Relaxed point defects in CsAs3Mg4 (P4/mmm)

Each is one defect in a periodic cell, named by the atoms that it adds and removes. Nearby atoms may have rearranged, and its site needn't be the most stable one. Unless it was free, the lattice is the bulk crystal's, which may come from another functional.

One As vacancy (As17Cs6Mg24, charge -3), relaxed in r2SCAN:
47
Lattice="-4.4758 8.9517 0 0 -4.4758 -10.8153 -8.9517 -8.9517 0" pbc="T T T"
Cs -4.488 -4.447 -10.724
Cs -4.469 -0.044 -10.738
As -11.159 -6.926 -8.418
As -6.755 -6.531 -8.409
As -2.284 -2.296 -8.425
As -6.707 -2.162 -8.41
As -6.727 2.241 -8.34
Mg -8.622 -11.267 -7.676
Mg -11.14 -4.458 -7.578
Mg -9.303 -2.183 -7.624
Mg -6.811 -8.969 -7.421
Mg -4.487 -2.23 -7.085
Mg -4.415 2.225 -7.054
Mg -8.963 -6.696 -6.997
Mg -4.544 -6.692 -7.034
Mg -2.144 -4.456 -7.026
Mg -6.878 -4.339 -7.038
Mg -2.064 -0.146 -7.026
Mg -6.809 -0.007 -7.008
As -8.937 -8.881 -5.262
As -8.931 -4.542 -5.275
As -4.479 -4.468 -5.35
As -4.46 -0.01 -5.348
As -8.953 0.068 -5.308
As -4.472 4.407 -5.334
Mg -11.197 -4.51 -3.765
Mg -8.942 -2.242 -3.822
Mg -4.458 6.708 -3.826
Mg -6.727 -4.519 -3.659
Mg -4.46 -2.245 -3.713
Mg -11.174 0.026 -3.704
Mg -6.735 0.017 -3.673
Mg -2.196 0.031 -3.664
Mg -4.476 2.248 -3.664
Mg -6.665 4.447 -3.686
Mg -8.938 -6.714 -3.597
Mg -8.931 2.221 -3.628
As -11.176 -2.258 -2.428
As -2.212 -2.25 -2.379
As -6.702 -2.247 -2.376
As -6.692 2.235 -2.283
As -2.262 2.248 -2.285
As -6.673 -6.719 -2.226
Cs -9.071 -4.369 -0.06
Cs -8.854 -0.105 -0.063
Cs -4.545 8.837 -0.091
Cs -4.427 -4.344 -0.027

One As vacancy (As17Cs6Mg24, charge -1, atomic moments summing to 0.5 μB), loosely relaxed in r2SCAN:
47
Lattice="-4.4758 8.9517 0 0 -4.4758 -10.8153 -8.9517 -8.9517 0" pbc="T T T"
Cs -9.007 -8.9 -10.806
Cs -4.422 -8.896 -10.809
Cs -4.482 -4.47 -10.805
Cs -4.466 -0.02 -10.814
Cs -4.515 4.427 -10.812
As -11.171 -6.765 -8.422
As -6.733 -6.653 -8.411
As -6.722 -2.21 -8.43
As -2.25 -2.245 -8.433
As -6.722 2.244 -8.387
Mg -8.795 -11.178 -7.285
Mg -11.17 -4.376 -7.291
Mg -9.118 -2.249 -7.265
Mg -6.763 -9.031 -7.246
Mg -4.51 -6.727 -7.067
Mg -2.202 -4.454 -7.074
Mg -6.777 -4.427 -7.065
Mg -4.483 -2.226 -7.105
Mg -6.754 -0.007 -7.067
Mg -2.178 -0.035 -7.07
Mg -4.447 2.271 -7.08
Mg -8.957 -6.707 -7.04
As -4.477 -4.482 -5.403
As -8.972 -0.001 -5.389
As -4.474 0.004 -5.407
As -4.464 4.474 -5.394
As -8.945 -8.937 -5.343
As -8.943 -4.499 -5.348
Mg -11.192 -4.502 -3.752
Mg -8.94 -2.251 -3.765
Mg -4.47 -2.247 -3.757
Mg -4.467 6.706 -3.766
Mg -8.946 -6.723 -3.659
Mg -6.723 -4.502 -3.696
Mg -11.18 0.002 -3.717
Mg -6.725 0.008 -3.724
Mg -2.211 0.013 -3.713
Mg -8.937 2.211 -3.692
Mg -4.478 2.248 -3.716
Mg -6.687 4.452 -3.727
As -11.177 -2.259 -2.408
As -2.242 -2.252 -2.411
As -6.693 -2.238 -2.401
As -6.686 -6.725 -2.303
As -6.702 2.229 -2.349
As -2.259 2.233 -2.341
Cs -8.884 -0.07 -0.009

One As vacancy (As17Cs6Mg24, charge -2, atomic moments summing to 0.3 μB), relaxed in r2SCAN:
47
Lattice="-4.4758 8.9517 0 0 -4.4758 -10.8153 -8.9517 -8.9517 0" pbc="T T T"
Cs -4.485 -4.454 -10.763
Cs -4.471 -0.042 -10.771
As -11.181 -6.773 -8.421
As -6.735 -6.654 -8.417
As -6.677 -2.209 -8.432
As -2.302 -2.245 -8.436
As -6.726 2.244 -8.381
Mg -8.79 -11.216 -7.448
Mg -9.133 -2.224 -7.444
Mg -11.174 -4.374 -7.318
Mg -6.745 -9.036 -7.25
Mg -4.515 -6.718 -7.059
Mg -6.794 -4.418 -7.07
Mg -2.186 -4.449 -7.066
Mg -4.485 -2.23 -7.071
Mg -2.163 -0.051 -7.066
Mg -6.773 -0.014 -7.057
Mg -4.448 2.252 -7.073
Mg -8.958 -6.707 -7.043
As -4.476 -4.478 -5.378
As -8.967 0.032 -5.358
As -4.469 -0.001 -5.376
As -4.464 4.439 -5.372
As -8.932 -8.928 -5.341
As -8.942 -4.517 -5.341
Mg -8.945 -2.243 -3.798
Mg -4.458 6.704 -3.791
Mg -11.193 -4.508 -3.746
Mg -6.729 -4.506 -3.682
Mg -4.464 -2.247 -3.718
Mg -11.177 0.014 -3.694
Mg -6.737 0.008 -3.696
Mg -2.199 0.012 -3.693
Mg -8.94 2.22 -3.657
Mg -4.473 2.245 -3.687
Mg -6.672 4.451 -3.703
Mg -8.937 -6.722 -3.645
As -11.175 -2.262 -2.412
As -2.217 -2.25 -2.39
As -6.705 -2.246 -2.388
As -6.686 -6.713 -2.274
As -6.697 2.228 -2.329
As -2.249 2.229 -2.33
Cs -9.05 -4.381 -0.037
Cs -4.418 -4.364 -0.024
Cs -8.874 -0.078 -0.032
Cs -4.527 8.864 -0.049

One interstitial As atom (As19Cs6Mg24, charge +1), loosely relaxed in r2SCAN:
49
Lattice="-4.4758 8.9517 0 0 -4.4758 -10.8153 -8.9517 -8.9517 0" pbc="T T T"
Cs -4.426 -4.474 -10.803
As -4.54 3.094 -9.041
As -2.242 -2.265 -8.457
As -11.206 -2.225 -8.467
As -6.723 -6.7 -8.422
As -6.711 -2.262 -8.444
As -11.306 -6.865 -8.309
As -6.659 2.052 -8.277
Mg -11.351 -4.475 -7.162
Mg -8.955 -11.19 -7.135
Mg -6.718 -8.959 -7.123
Mg -6.731 -4.456 -7.099
Mg -2.079 -4.498 -7.137
Mg -8.979 -2.259 -7.147
Mg -4.458 -2.341 -7.132
Mg -8.937 -6.668 -7.008
Mg -4.521 -6.666 -6.979
Mg -6.668 -0.176 -6.951
Mg -2.296 -0.153 -6.979
Mg -4.482 2.176 -6.586
As -8.985 -4.43 -5.462
As -8.978 -8.926 -5.437
As -4.429 -4.449 -5.422
As -8.926 0.021 -5.439
As -4.475 -0.071 -5.293
As -4.484 4.524 -5.308
Mg -8.942 -6.628 -3.82
Mg -6.697 -4.41 -3.809
Mg -11.166 0.047 -3.778
Mg -8.907 2.289 -3.77
Mg -11.187 -4.387 -3.748
Mg -8.944 -2.199 -3.745
Mg -4.457 -2.239 -3.654
Mg -2.232 0.034 -3.662
Mg -6.706 4.527 -3.679
Mg -6.714 0.021 -3.646
Mg -4.476 6.767 -3.647
Mg -4.487 2.304 -3.543
As -6.671 -6.633 -2.532
As -11.16 -2.155 -2.397
As -6.725 -2.239 -2.385
As -2.202 2.331 -2.439
As -2.226 -2.199 -2.322
As -6.742 2.266 -2.341
Cs -8.86 -8.098 -0.404
Cs -4.502 -4.492 -0.023
Cs -8.961 -4.237 -0.038
Cs -8.941 0.079 -0.041
Cs -4.492 4.454 -0.019

One interstitial As atom (As19Cs6Mg24, charge +3), loosely relaxed in r2SCAN:
49
Lattice="-4.4758 8.9517 0 0 -4.4758 -10.8153 -8.9517 -8.9517 0" pbc="T T T"
As -11.378 -4.482 -9.47
As -6.728 -6.75 -8.455
As -6.738 -2.257 -8.462
As -2.226 -2.209 -8.493
As -6.738 2.262 -8.49
As -11.098 -6.525 -8.293
As -11.09 -2.447 -8.269
Mg -2.305 -4.459 -7.155
Mg -4.483 -2.219 -7.177
Mg -6.723 0.013 -7.202
Mg -9.032 -11.264 -7.056
Mg -4.464 -6.723 -7.127
Mg -6.652 -4.494 -7.128
Mg -2.218 -0.077 -7.073
Mg -4.583 2.327 -7.089
Mg -6.691 -8.888 -7.016
Mg -8.806 -6.659 -6.934
Mg -8.783 -2.311 -6.91
Mg -11.117 -4.494 -6.596
As -8.929 -8.97 -5.478
As -4.479 -4.484 -5.47
As -4.447 0.058 -5.542
As -8.982 -0.034 -5.447
As -4.49 4.486 -5.379
As -8.87 -4.487 -5.273
Mg -4.479 -2.236 -3.856
Mg -6.7 0.013 -3.846
Mg -2.258 -0.007 -3.821
Mg -8.967 2.23 -3.771
Mg -4.461 2.241 -3.787
Mg -6.742 4.476 -3.788
Mg -6.663 -4.481 -3.672
Mg -4.461 6.718 -3.697
Mg -8.909 -6.711 -3.622
Mg -8.96 -2.225 -3.627
Mg -11.171 0.007 -3.639
Mg -11.18 -4.451 -3.52
As -6.652 -2.187 -2.464
As -2.284 -2.244 -2.512
As -6.698 2.233 -2.506
As -2.262 2.19 -2.439
As -6.66 -6.721 -2.329
As -11.209 -2.195 -2.288
Cs -0.786 -0.071 -0.267
Cs -8.417 0.108 -0.24
Cs -4.436 -4.423 -0.076
Cs -4.565 -0.03 -0.084
Cs -4.529 4.431 -0.053
Cs -8.902 -4.471 -0.011

One interstitial As atom (As19Cs6Mg24, charge -1), loosely relaxed in r2SCAN:
49
Lattice="-4.4758 8.9517 0 0 -4.4758 -10.8153 -8.9517 -8.9517 0" pbc="T T T"
Cs -4.469 -8.939 -10.803
Cs -8.919 -4.487 -10.807
As -11.222 -6.655 -8.471
As -6.697 -6.741 -8.454
As -6.726 2.253 -8.538
As -11.212 -2.21 -8.375
As -6.734 -2.241 -8.38
As -2.246 -2.215 -8.386
Mg -8.96 -6.706 -7.117
Mg -4.441 -6.696 -7.116
Mg -6.69 -4.521 -7.082
Mg -2.258 -4.5 -7.107
Mg -4.486 -2.232 -7.053
Mg -6.704 0.044 -7.113
Mg -2.276 0.066 -7.098
Mg -4.524 2.24 -7.128
Mg -8.997 -11.164 -6.973
Mg -6.711 -8.907 -6.982
Mg -11.205 -4.489 -6.996
Mg -8.932 -2.237 -6.975
As -9.134 -8.784 -5.42
As -8.769 -4.65 -5.399
As -4.462 -4.476 -5.405
As -11.186 -2.238 -5.413
As -4.49 0 -5.411
As -8.768 0.204 -5.408
As -4.659 4.275 -5.407
Mg -11.19 -4.521 -3.838
Mg -8.905 -2.266 -3.846
Mg -4.465 -2.245 -3.762
Mg -11.165 0.011 -3.822
Mg -4.492 6.714 -3.843
Mg -8.94 -6.728 -3.702
Mg -6.676 -4.544 -3.719
Mg -6.694 0.025 -3.707
Mg -2.262 0.043 -3.737
Mg -8.901 2.238 -3.687
Mg -4.51 2.221 -3.7
Mg -6.722 4.433 -3.702
As -11.164 -2.267 -2.443
As -6.706 -2.263 -2.431
As -2.216 -2.235 -2.436
As -2.253 2.264 -2.366
As -6.679 -6.775 -2.347
As -6.7 2.224 -2.275
Cs -8.953 -4.477 -0.002
Cs -4.474 0 0
Cs -0.031 0.008 -0.011
Cs -4.48 4.463 -0.013

One interstitial As atom (As19Cs6Mg24, charge -3), relaxed in r2SCAN:
49
Lattice="-4.4758 8.9517 0 0 -4.4758 -10.8153 -8.9517 -8.9517 0" pbc="T T T"
Cs -4.511 0.093 -10.763
Cs -9.025 -9.186 -10.749
Cs -4.486 -8.925 -10.737
Cs -8.941 -4.518 -10.714
Cs -4.183 -4.397 -10.695
As -4.657 4.69 -8.85
As -11.013 -6.823 -8.436
As -10.974 -1.944 -8.397
As -2.541 -1.932 -8.352
As -6.948 2.026 -8.389
As -6.703 -6.668 -8.335
As -6.717 -2.269 -8.313
Mg -11.411 -4.383 -7.545
Mg -4.525 2.504 -7.512
Mg -9.002 -11.142 -7.406
Mg -2.203 -4.413 -7.338
Mg -6.67 -8.874 -6.97
Mg -8.938 -6.714 -7.027
Mg -4.501 -6.747 -6.954
Mg -6.699 -4.476 -7.004
Mg -8.925 -2.205 -6.974
Mg -6.727 -0.024 -6.969
Mg -4.544 -2.173 -6.914
Mg -2.343 0.111 -6.945
As -8.909 -4.486 -5.372
As -8.931 -8.968 -5.33
As -4.448 -4.503 -5.343
As -4.512 4.406 -5.309
As -8.903 -0.016 -5.213
As -4.544 -0.011 -5.233
Mg -8.919 -6.716 -3.755
Mg -11.205 -4.552 -3.848
Mg -4.46 6.6 -3.836
Mg -6.677 -4.504 -3.706
Mg -8.896 -2.32 -3.665
Mg -4.48 -2.272 -3.66
Mg -11.133 -0.068 -3.706
Mg -2.272 -0.036 -3.717
Mg -4.494 2.256 -3.69
Mg -6.674 4.426 -3.721
Mg -8.894 2.226 -3.63
Mg -6.688 -0.016 -3.529
As -11.136 -2.373 -2.453
As -6.673 -6.732 -2.39
As -2.229 -2.292 -2.409
As -2.208 2.211 -2.41
As -6.693 -2.311 -2.273
As -6.701 2.239 -2.241
Cs -8.805 -9.143 -0.997

One interstitial As atom (As19Cs6Mg24, charge +2, atomic moments summing to 0.5 μB), loosely relaxed in r2SCAN:
49
Lattice="-4.4758 8.9517 0 0 -4.4758 -10.8153 -8.9517 -8.9517 0" pbc="T T T"
As -11.356 -4.469 -9.491
As -6.71 -2.253 -8.465
As -2.228 -2.194 -8.486
As -6.729 2.259 -8.48
As -6.703 -6.753 -8.449
As -11.137 -6.56 -8.282
As -11.114 -2.382 -8.267
Mg -4.477 -2.226 -7.156
Mg -6.708 0.008 -7.181
Mg -9.013 -11.243 -7.072
Mg -4.456 -6.724 -7.113
Mg -6.643 -4.492 -7.128
Mg -2.286 -4.454 -7.15
Mg -4.564 2.313 -7.089
Mg -6.692 -8.89 -7.002
Mg -8.829 -6.661 -6.991
Mg -8.802 -2.298 -6.97
Mg -2.234 -0.065 -7.049
Mg -11.142 -4.478 -6.641
As -8.941 -8.951 -5.46
As -4.472 -4.486 -5.465
As -4.458 0.038 -5.51
As -8.968 -0.036 -5.44
As -4.502 4.498 -5.393
As -8.881 -4.483 -5.31
Mg -4.482 -2.246 -3.835
Mg -6.69 0 -3.81
Mg -2.271 -0.007 -3.797
Mg -8.954 2.231 -3.758
Mg -4.473 2.248 -3.788
Mg -6.739 4.466 -3.784
Mg -8.922 -6.713 -3.651
Mg -6.667 -4.486 -3.69
Mg -8.949 -2.232 -3.652
Mg -4.474 6.718 -3.706
Mg -11.189 -4.454 -3.559
Mg -11.172 0.006 -3.646
As -2.284 -2.256 -2.494
As -6.691 2.234 -2.481
As -6.659 -2.217 -2.442
As -2.269 2.209 -2.439
As -6.672 -6.719 -2.347
As -11.205 -2.207 -2.315
Cs -0.784 -0.052 -0.252
Cs -8.383 0.072 -0.234
Cs -4.433 -4.454 -0.061
Cs -4.575 -0.026 -0.065
Cs -8.9 -4.471 -0.007
Cs -4.521 4.451 -0.05

One interstitial As atom (As19Cs6Mg24, charge -2, atomic moments summing to 0.4 μB), loosely relaxed in r2SCAN:
49
Lattice="-4.4758 8.9517 0 0 -4.4758 -10.8153 -8.9517 -8.9517 0" pbc="T T T"
Cs -8.958 0.008 -10.753
Cs -4.504 0.014 -10.781
Cs -8.992 -9.204 -10.743
Cs -8.882 -4.5 -10.748
Cs -4.151 -4.44 -10.685
As -0.443 -4.061 -8.799
As -11.152 -6.72 -8.469
As -6.739 -6.684 -8.363
As -10.987 -1.964 -8.4
As -2.427 -2.004 -8.351
As -6.958 2.016 -8.393
As -6.69 -2.283 -8.333
Mg -11.519 -4.324 -7.504
Mg -4.608 2.533 -7.45
Mg -8.945 -11.078 -7.202
Mg -8.995 -6.647 -7.073
Mg -2.292 -4.501 -7.136
Mg -6.683 -8.871 -6.989
Mg -4.532 -6.775 -6.977
Mg -6.698 -4.49 -7.023
Mg -8.915 -2.23 -6.997
Mg -6.724 -0.049 -6.984
Mg -2.353 0.139 -6.991
Mg -4.519 -2.202 -6.944
As -8.94 -8.952 -5.363
As -8.897 -4.488 -5.382
As -4.442 -4.514 -5.349
As -8.904 -0.023 -5.253
As -4.514 -0.014 -5.289
As -4.491 4.418 -5.283
Mg -8.902 -6.716 -3.765
Mg -11.174 -4.56 -3.826
Mg -4.447 6.606 -3.801
Mg -6.672 -4.507 -3.709
Mg -8.886 -2.316 -3.689
Mg -4.455 -2.267 -3.675
Mg -11.114 -0.067 -3.724
Mg -2.248 -0.04 -3.729
Mg -4.456 2.238 -3.695
Mg -6.661 4.429 -3.691
Mg -6.673 -0.023 -3.581
Mg -8.882 2.209 -3.649
As -11.12 -2.366 -2.46
As -6.664 -6.742 -2.402
As -2.209 -2.281 -2.396
As -2.175 2.192 -2.405
As -6.674 -2.302 -2.31
As -6.676 2.221 -2.277
Cs -13.199 -0.21 -0.932

One interstitial Cs atom (As18Cs7Mg24, charge +1), relaxed in r2SCAN:
49
Lattice="-4.4758 8.9517 0 0 -4.4758 -10.8153 -8.9517 -8.9517 0" pbc="T T T"
Cs -8.95 -8.949 -10.776
Cs -11.194 -4.474 -10.772
Cs -7.909 -4.481 -10.794
Cs -4.482 -4.493 -10.77
Cs -1.046 -4.468 -10.794
Cs -8.962 -0.006 -10.786
Cs -4.468 -0.005 -10.791
As -6.7 -6.715 -8.353
As -6.7 -2.23 -8.375
As -2.26 -2.223 -8.368
As -6.741 2.242 -8.373
As -11.191 -6.731 -8.303
As -11.193 -2.199 -8.312
Mg -6.716 0.003 -7.065
Mg -4.499 2.248 -7.052
Mg -8.968 -11.187 -7.043
Mg -6.708 -8.935 -7.016
Mg -8.941 -6.706 -7.032
Mg -4.475 -6.715 -7.027
Mg -11.191 -4.465 -6.986
Mg -6.701 -4.472 -7.028
Mg -2.254 -4.468 -7.029
Mg -8.939 -2.239 -7.043
Mg -4.48 -2.232 -7.043
Mg -2.246 -0.008 -7.022
As -8.958 -8.956 -5.372
As -8.943 -4.472 -5.374
As -4.465 -4.475 -5.378
As -8.931 -0.004 -5.378
As -4.485 -0.002 -5.389
As -4.493 4.481 -5.378
Mg -11.184 -0.011 -3.754
Mg -8.959 -6.721 -3.71
Mg -11.193 -4.491 -3.73
Mg -6.701 -4.469 -3.735
Mg -8.932 -2.242 -3.707
Mg -4.472 -2.246 -3.731
Mg -6.69 -0.007 -3.738
Mg -2.256 -0.002 -3.735
Mg -8.925 2.226 -3.713
Mg -4.475 2.242 -3.736
Mg -6.711 4.472 -3.703
Mg -4.485 6.717 -3.706
As -6.703 -6.694 -2.445
As -11.182 -2.276 -2.431
As -6.684 -2.252 -2.392
As -2.258 -2.248 -2.393
As -6.683 2.236 -2.392
As -2.256 2.239 -2.401

As in place of one Cs atom (As19Cs5Mg24, charge +2), loosely relaxed in r2SCAN:
48
Lattice="-4.4758 8.9517 0 0 -4.4758 -10.8153 -8.9517 -8.9517 0" pbc="T T T"
As -8.989 -12.229 -9.28
As -6.723 -2.269 -8.577
As -11.163 -6.781 -8.484
As -6.74 -6.801 -8.532
As -6.716 2.211 -8.528
As -11.457 -2.293 -8.39
As -2.012 -2.209 -8.412
Mg -6.702 -4.54 -7.251
Mg -4.485 -6.774 -7.237
Mg -8.935 -6.701 -7.155
Mg -6.723 -0.022 -7.213
Mg -4.484 2.155 -7.219
Mg -2.184 -4.627 -7.088
Mg -8.846 -2.31 -7.091
Mg -4.577 -2.288 -7.113
Mg -6.794 -8.883 -7.022
Mg -11.254 -4.649 -7.042
Mg -2.145 0.096 -6.975
Mg -8.973 -11.168 -6.608
As -4.449 -4.492 -5.569
As -8.995 -0.082 -5.552
As -8.972 -4.485 -5.522
As -4.434 -0.081 -5.53
As -4.485 4.422 -5.372
As -8.935 -8.927 -5.304
Mg -8.939 2.194 -3.863
Mg -6.69 -4.492 -3.841
Mg -8.943 -2.277 -3.81
Mg -4.463 -2.278 -3.82
Mg -6.71 -0.065 -3.838
Mg -4.462 2.196 -3.752
Mg -6.717 4.433 -3.752
Mg -11.194 -4.505 -3.726
Mg -11.168 -0.022 -3.654
Mg -8.949 -6.73 -3.641
Mg -2.237 -0.034 -3.637
Mg -4.466 6.714 -3.485
As -6.64 -6.674 -2.457
As -6.698 -2.278 -2.513
As -6.734 2.15 -2.515
As -11.105 -2.283 -2.402
As -2.303 -2.31 -2.408
As -2.258 2.228 -2.396
Cs -8.905 -4.385 -0.179
Cs -4.424 -4.46 -0.148
Cs -9.042 -0.053 -0.116
Cs -4.369 -0.028 -0.112
Cs -4.486 4.723 -0.079

As in place of one Cs atom (As19Cs5Mg24, charge -2), loosely relaxed in r2SCAN:
48
Lattice="-4.4758 8.9517 0 0 -4.4758 -10.8153 -8.9517 -8.9517 0" pbc="T T T"
Cs -8.993 -9.341 -10.809
As -12.562 -3.692 -9.425
As -11.03 -1.991 -8.454
As -6.736 2.179 -8.478
As -11.088 -6.94 -8.388
As -6.719 -6.718 -8.424
As -6.741 -2.242 -8.436
As -2.428 -2.134 -8.419
Mg -8.982 -11.266 -7.351
Mg -11.265 -4.541 -7.358
Mg -2.113 -4.447 -7.354
Mg -4.438 2.274 -7.239
Mg -8.954 -6.766 -7.056
Mg -4.465 -6.702 -7.124
Mg -6.721 -4.491 -7.139
Mg -4.542 -2.233 -7.056
Mg -6.721 -0.006 -7.092
Mg -6.769 -8.875 -6.977
Mg -8.908 -2.281 -7.04
Mg -2.253 -0.073 -6.959
As -8.974 -4.505 -5.467
As -4.484 -4.494 -5.465
As -4.501 4.471 -5.481
As -8.974 -0.03 -5.412
As -4.53 -0.006 -5.376
As -8.956 -8.987 -5.34
Mg -11.224 -4.505 -3.867
Mg -6.716 -4.503 -3.806
Mg -4.494 -2.267 -3.767
Mg -8.965 2.23 -3.782
Mg -4.513 2.248 -3.808
Mg -6.727 4.458 -3.841
Mg -4.489 6.677 -3.774
Mg -8.97 -6.749 -3.702
Mg -8.965 -2.299 -3.738
Mg -6.731 -0.027 -3.703
Mg -2.252 -0.014 -3.663
Mg -11.229 -0.043 -3.649
As -2.297 2.265 -2.456
As -6.696 -6.703 -2.444
As -11.189 -2.333 -2.447
As -6.724 -2.291 -2.418
As -2.265 -2.297 -2.449
As -6.736 2.241 -2.441
Cs -4.446 -4.472 -0.067
Cs -9.306 -0.11 -0.001
Cs -4.345 0.1 -0.04
Cs -4.423 4.743 -0.039

As in place of one Cs atom (As19Cs5Mg24, charge -4), relaxed in r2SCAN:
48
Lattice="-4.4758 8.9517 0 0 -4.4758 -10.8153 -8.9517 -8.9517 0" pbc="T T T"
Cs -8.948 0.006 -10.776
As -4.503 4.531 -9.574
As -10.921 -6.948 -8.421
As -10.949 -1.956 -8.411
As -2.51 -1.965 -8.42
As -6.976 1.972 -8.42
As -6.717 -6.713 -8.311
As -6.72 -2.245 -8.334
Mg -4.476 2.482 -8.01
Mg -11.462 -4.456 -7.858
Mg -8.974 -11.394 -7.792
Mg -1.998 -4.469 -7.741
Mg -6.705 -4.476 -7.059
Mg -8.92 -2.224 -6.95
Mg -4.514 -2.247 -6.956
Mg -6.723 -8.918 -6.91
Mg -8.918 -6.694 -6.936
Mg -4.511 -6.742 -6.939
Mg -6.694 -0.034 -6.928
Mg -2.268 0.02 -6.877
As -4.518 4.524 -5.558
As -8.868 -4.456 -5.357
As -4.5 -4.498 -5.367
As -8.924 -8.9 -5.268
As -4.515 -0.092 -5.253
As -8.933 -0.012 -5.193
Mg -11.228 -4.469 -4.009
Mg -4.495 2.292 -3.966
Mg -6.673 4.489 -3.909
Mg -4.472 6.674 -3.866
Mg -8.935 -6.701 -3.655
Mg -6.685 -4.487 -3.718
Mg -4.476 -2.276 -3.663
Mg -8.928 -2.29 -3.64
Mg -11.221 -0.027 -3.57
Mg -2.222 -0.005 -3.628
Mg -8.913 2.255 -3.641
Mg -6.676 -0.005 -3.546
As -11.198 -2.358 -2.45
As -2.308 2.326 -2.523
As -2.209 -2.3 -2.433
As -6.636 2.318 -2.398
As -6.674 -6.689 -2.333
As -6.701 -2.288 -2.269
Cs -4.471 4.745 -0.119
Cs -9.026 -4.866 -0.025
Cs -9.325 -0.114 -0.012
Cs -3.936 0.101 -0.033

As in place of one Cs atom (As19Cs5Mg24, charge +1, atomic moments summing to 0.5 μB), loosely relaxed in r2SCAN:
48
Lattice="-4.4758 8.9517 0 0 -4.4758 -10.8153 -8.9517 -8.9517 0" pbc="T T T"
As -8.962 -12.312 -9.258
As -6.742 -6.766 -8.517
As -11.163 -6.746 -8.475
As -6.726 -2.269 -8.549
As -6.729 2.207 -8.51
As -11.39 -2.237 -8.414
As -2.046 -2.202 -8.416
Mg -4.486 -6.757 -7.213
Mg -6.703 -4.528 -7.215
Mg -6.723 -0.025 -7.194
Mg -4.482 2.196 -7.221
Mg -8.945 -6.68 -7.139
Mg -11.26 -4.572 -7.088
Mg -2.175 -4.574 -7.123
Mg -8.889 -2.318 -7.092
Mg -4.537 -2.302 -7.119
Mg -6.794 -8.879 -7.047
Mg -2.153 0.09 -7.017
Mg -8.959 -11.174 -6.672
As -8.965 -4.494 -5.493
As -4.453 -4.504 -5.542
As -8.999 -0.081 -5.531
As -4.435 -0.078 -5.532
As -4.484 4.425 -5.383
As -8.941 -8.935 -5.326
Mg -6.691 -4.5 -3.829
Mg -8.942 -2.288 -3.796
Mg -4.468 -2.285 -3.819
Mg -6.708 -0.068 -3.828
Mg -8.943 2.195 -3.847
Mg -4.463 2.196 -3.771
Mg -6.719 4.427 -3.767
Mg -8.946 -6.74 -3.655
Mg -11.188 -4.511 -3.746
Mg -11.174 -0.033 -3.666
Mg -2.236 -0.037 -3.66
Mg -4.468 6.7 -3.526
As -6.65 -6.694 -2.459
As -6.696 -2.279 -2.492
As -6.724 2.151 -2.508
As -11.116 -2.295 -2.403
As -2.298 -2.311 -2.418
As -2.26 2.222 -2.408
Cs -8.917 -4.473 -0.132
Cs -4.447 -4.477 -0.127
Cs -9.063 -0.061 -0.1
Cs -4.354 -0.015 -0.104
Cs -4.464 4.729 -0.064

As in place of one Cs atom (As19Cs5Mg24, charge -1, atomic moments summing to 0.5 μB), relaxed in r2SCAN:
48
Lattice="-4.4758 8.9517 0 0 -4.4758 -10.8153 -8.9517 -8.9517 0" pbc="T T T"
As -12.695 -3.845 -9.305
As -6.73 -6.753 -8.457
As -6.74 -2.25 -8.469
As -11.108 -2.119 -8.475
As -6.743 2.202 -8.484
As -11.132 -6.793 -8.424
As -2.321 -2.147 -8.442
Mg -2.17 -4.458 -7.269
Mg -6.706 -4.506 -7.167
Mg -4.476 2.313 -7.221
Mg -8.994 -11.258 -7.143
Mg -8.951 -6.735 -7.092
Mg -4.477 -6.727 -7.146
Mg -11.255 -4.517 -7.122
Mg -8.904 -2.299 -7.058
Mg -4.514 -2.231 -7.107
Mg -6.719 -0.005 -7.127
Mg -6.776 -8.906 -7.011
Mg -2.259 -0.009 -7.035
As -8.969 -4.503 -5.458
As -4.473 -4.494 -5.496
As -8.988 -0.05 -5.456
As -8.964 -8.987 -5.387
As -4.512 -0.002 -5.432
As -4.505 4.477 -5.41
Mg -11.217 -4.499 -3.783
Mg -6.705 -4.495 -3.808
Mg -4.49 -2.26 -3.796
Mg -8.959 2.221 -3.805
Mg -4.503 2.236 -3.787
Mg -6.736 4.455 -3.799
Mg -8.963 -6.749 -3.718
Mg -8.961 -2.288 -3.743
Mg -11.215 -0.038 -3.677
Mg -6.723 -0.031 -3.742
Mg -2.257 -0.022 -3.703
Mg -4.489 6.689 -3.713
As -6.689 -6.705 -2.463
As -2.275 2.237 -2.453
As -11.176 -2.3 -2.422
As -6.715 -2.279 -2.441
As -2.281 -2.285 -2.446
As -6.741 2.216 -2.449
Cs -4.443 -4.461 -0.085
Cs -4.292 0.076 -0.055
Cs -8.973 -4.81 -0.043
Cs -9.218 -0.07 -0.045
Cs -4.451 4.758 -0.044

As in place of one Cs atom (As19Cs5Mg24, charge -3, atomic moments summing to 0.5 μB), relaxed in r2SCAN:
48
Lattice="-4.4758 8.9517 0 0 -4.4758 -10.8153 -8.9517 -8.9517 0" pbc="T T T"
Cs -4.484 -8.941 -10.796
As -4.573 4.619 -9.375
As -11.053 -6.839 -8.476
As -2.382 -2.074 -8.459
As -6.743 -6.709 -8.372
As -6.696 -2.249 -8.39
As -10.947 -1.981 -8.414
As -6.977 2.003 -8.432
Mg -4.545 2.516 -7.715
Mg -11.388 -4.405 -7.569
Mg -8.916 -11.323 -7.481
Mg -2.129 -4.503 -7.455
Mg -6.708 -4.478 -7.105
Mg -6.7 -8.907 -6.97
Mg -4.537 -6.766 -6.99
Mg -8.955 -6.697 -7.029
Mg -8.892 -2.2 -6.992
Mg -4.491 -2.243 -7.039
Mg -6.706 -0.036 -6.991
Mg -2.273 0.03 -6.992
As -4.504 4.508 -5.474
As -8.94 -8.95 -5.372
As -8.92 -4.466 -5.422
As -4.45 -4.499 -5.435
As -4.492 -0.058 -5.356
As -8.931 -0.014 -5.241
Mg -11.214 -4.476 -3.909
Mg -4.476 2.267 -3.906
Mg -6.686 -4.49 -3.781
Mg -6.674 4.474 -3.832
Mg -4.472 6.686 -3.806
Mg -8.934 -6.721 -3.73
Mg -8.939 -2.285 -3.671
Mg -4.467 -2.269 -3.74
Mg -2.224 -0.014 -3.697
Mg -8.897 2.239 -3.683
Mg -11.199 -0.032 -3.63
Mg -6.679 -0.014 -3.62
As -2.268 2.278 -2.517
As -6.675 -6.694 -2.41
As -11.192 -2.326 -2.429
As -6.687 -2.294 -2.352
As -2.232 -2.281 -2.442
As -6.639 2.274 -2.394
Cs -4.483 4.788 -0.077
Cs -8.969 -4.97 -0.016
Cs -9.221 -0.077 -0.009
Cs -4.039 0.067 -0.031
